Relaxed surfaces of Ni3Fe5 (P4/mmm)

Miller indices refer to the conventional cell with roughly a = 3.6 Å, c = 7.2 Å. A slab's termination, or an adsorbate's site, needn't be the most stable one. Unless it was free, the lattice is the bulk crystal's, which may come from another functional.

A (112) slab (25 Fe and 15 Ni atoms, net moment 83 μB), relaxed in r2SCAN:
40
Lattice="4.9743 0 0 0 8.9063 0 0 0 22.4676" pbc="T T F"
Fe 1.235 0.894 7.056
Fe 3.739 0.894 7.056
Fe 0 3.143 7.122
Fe 1.239 5.453 7.128
Fe 3.736 5.453 7.128
Ni 2.487 7.616 7.145
Ni 2.487 3.163 7.184
Ni 0 7.633 7.151
Ni 0 6.114 9.149
Fe 1.238 8.3 9.145
Fe 3.736 8.3 9.145
Ni 0 1.681 9.158
Fe 2.487 1.659 9.173
Fe 1.242 3.952 9.228
Fe 3.732 3.952 9.228
Ni 2.487 6.12 9.155
Fe 0 0.286 11.234
Ni 2.487 0.286 11.234
Ni 0 4.739 11.234
Ni 2.487 4.739 11.234
Fe 1.242 6.918 11.192
Fe 3.732 6.918 11.192
Fe 1.242 2.56 11.276
Fe 3.732 2.56 11.276
Fe 1.242 5.526 13.24
Fe 3.732 5.526 13.24
Fe 1.238 1.178 13.323
Fe 3.736 1.178 13.323
Ni 0 3.364 13.318
Ni 2.487 3.358 13.313
Ni 0 7.797 13.31
Fe 2.487 7.819 13.295
Ni 0 1.845 15.316
Ni 2.487 1.862 15.323
Fe 1.239 4.025 15.34
Fe 3.736 4.025 15.34
Fe 0 6.335 15.345
Ni 2.487 6.315 15.284
Fe 1.235 8.584 15.412
Fe 3.739 8.584 15.412

A (001) slab (10 Fe and 6 Ni atoms, net moment 32.9 μB), relaxed in r2SCAN with the first 8 atoms held:
16
Lattice="3.5173 0 0 0 3.5173 0 0 0 27.0011" pbc="T T F"
Fe 1.759 0 10.629
Fe 0 1.759 10.629
Fe 0 0 12.543
Ni 1.759 1.759 12.543
Fe 1.759 0 14.458
Fe 0 1.759 14.458
Ni 0 0 16.237
Ni 1.759 1.759 16.237
Fe 1.759 0 7.086
Fe 0 1.759 7.086
Ni 0 0 8.845
Ni 1.759 1.759 8.849
Fe 1.759 0 18.024
Fe 0 1.759 18.024
Ni 1.759 1.759 19.78
Fe 0 0 20

A (113) slab (60 Fe and 36 Ni atoms, net moment 199.9 μB), relaxed in r2SCAN:
96
Lattice="4.9743 0 0 0 21 0 0 0 24.6395" pbc="T T F"
Fe 0 2.77 7.193
Ni 2.487 3.059 7.264
Fe 1.221 5.092 7.69
Fe 3.753 5.092 7.69
Fe 1.215 15.642 7.712
Fe 3.759 15.642 7.712
Ni 0 7.193 8.083
Ni 2.487 7.181 8.086
Ni 0 17.722 8.088
Ni 2.487 17.704 8.061
Fe 1.235 9.305 8.267
Fe 3.739 9.305 8.267
Fe 1.256 19.822 8.256
Fe 3.718 19.822 8.256
Fe 2.487 1.021 8.626
Ni 0 0.951 8.726
Fe 0 11.451 8.727
Ni 2.487 11.461 8.83
Fe 1.24 13.625 9.276
Fe 3.734 13.625 9.276
Fe 1.232 3.186 9.361
Fe 3.742 3.186 9.361
Ni 0 5.323 9.825
Ni 2.487 5.308 9.808
Ni 0 15.758 9.781
Ni 2.487 15.754 9.763
Fe 1.241 7.436 10.144
Fe 3.733 7.436 10.144
Fe 1.251 17.904 10.131
Fe 3.723 17.904 10.131
Ni 2.487 20.14 10.443
Ni 0 9.641 10.488
Fe 2.487 9.618 10.482
Fe 0 20.094 10.462
Fe 1.245 1.333 10.958
Fe 3.729 1.333 10.958
Fe 1.234 11.855 11.002
Fe 3.74 11.855 11.002
Ni 0 3.466 11.503
Ni 2.487 3.468 11.502
Ni 0 13.963 11.471
Ni 2.487 13.963 11.468
Fe 1.244 16.081 11.934
Fe 3.73 16.081 11.934
Fe 1.247 5.576 11.966
Fe 3.727 5.576 11.966
Fe 0 7.787 12.331
Ni 2.487 7.799 12.329
Ni 0 18.295 12.31
Fe 2.487 18.307 12.308
Fe 1.243 10.013 12.706
Fe 3.731 10.013 12.706
Fe 1.24 20.518 12.674
Fe 3.735 20.518 12.674
Ni 0 1.626 13.137
Ni 2.487 1.628 13.137
Ni 0 12.131 13.172
Ni 2.487 12.131 13.168
Fe 1.253 14.239 13.638
Fe 3.722 14.239 13.638
Fe 1.242 3.761 13.681
Fe 3.733 3.761 13.681
Ni 0 5.954 14.196
Fe 2.487 6 14.178
Fe 0 16.476 14.157
Ni 2.487 16.453 14.152
Fe 1.236 8.19 14.508
Fe 3.739 8.19 14.508
Fe 1.246 18.658 14.495
Fe 3.728 18.658 14.495
Ni 0 20.786 14.831
Ni 2.487 20.77 14.814
Ni 0 10.34 14.877
Ni 2.487 10.336 14.859
Fe 1.255 1.908 15.279
Fe 3.719 1.908 15.279
Fe 1.247 12.469 15.364
Fe 3.727 12.469 15.364
Ni 0 14.633 15.81
Ni 2.487 4.142 15.914
Fe 2.487 14.642 15.912
Fe 0 4.073 16.014
Fe 1.231 6.272 16.383
Fe 3.743 6.272 16.383
Fe 1.252 16.789 16.373
Fe 3.722 16.789 16.373
Ni 0 8.39 16.579
Ni 2.487 8.372 16.551
Ni 0 18.913 16.554
Ni 2.487 18.901 16.557
Fe 1.266 0.002 16.95
Fe 3.708 0.002 16.95
Fe 1.272 10.452 16.928
Fe 3.702 10.452 16.928
Ni 0 2.035 17.376
Fe 2.487 2.323 17.446

A (111) slab (25 Fe and 15 Ni atoms, net moment 82.9 μB), relaxed in r2SCAN with the first 16 atoms held:
40
Lattice="4.9743 0 0 2.4871 7.7951 0 0 0 25.3579" pbc="T T F"
Ni 2.487 6.208 10.606
Ni 4.974 6.208 10.606
Fe 3.731 4.125 11.217
Fe 6.218 4.125 11.217
Ni 2.487 1.914 11.784
Fe 4.974 1.914 11.784
Fe 3.731 7.498 12.352
Fe 6.218 7.498 12.352
Ni 2.487 5.414 12.963
Ni 4.974 5.414 12.963
Fe 1.244 3.331 13.574
Fe 3.731 3.331 13.574
Fe 2.487 1.12 14.141
Ni 4.974 1.12 14.141
Fe 3.731 6.704 14.709
Fe 6.218 6.704 14.709
Fe 4.974 3.521 7.195
Ni 2.487 3.457 7.323
Fe 1.222 1.31 7.667
Fe 3.752 1.31 7.667
Ni 4.974 7.052 8.246
Ni 2.487 7.055 8.258
Fe 3.741 5.008 8.828
Fe 6.208 5.008 8.828
Ni 4.974 2.744 9.426
Fe 2.487 2.72 9.501
Fe 1.241 0.502 9.993
Fe 3.733 0.502 9.993
Ni 2.487 4.633 15.33
Ni 4.974 4.632 15.328
Fe 1.245 2.52 15.917
Fe 3.729 2.52 15.917
Fe 4.974 0.274 16.478
Ni 2.487 0.237 16.602
Fe 3.719 5.885 17.092
Fe 6.229 5.885 17.092
Ni 2.487 3.77 17.639
Ni 4.974 3.813 17.636
Fe 1.233 1.695 18.147
Fe 3.741 1.695 18.147
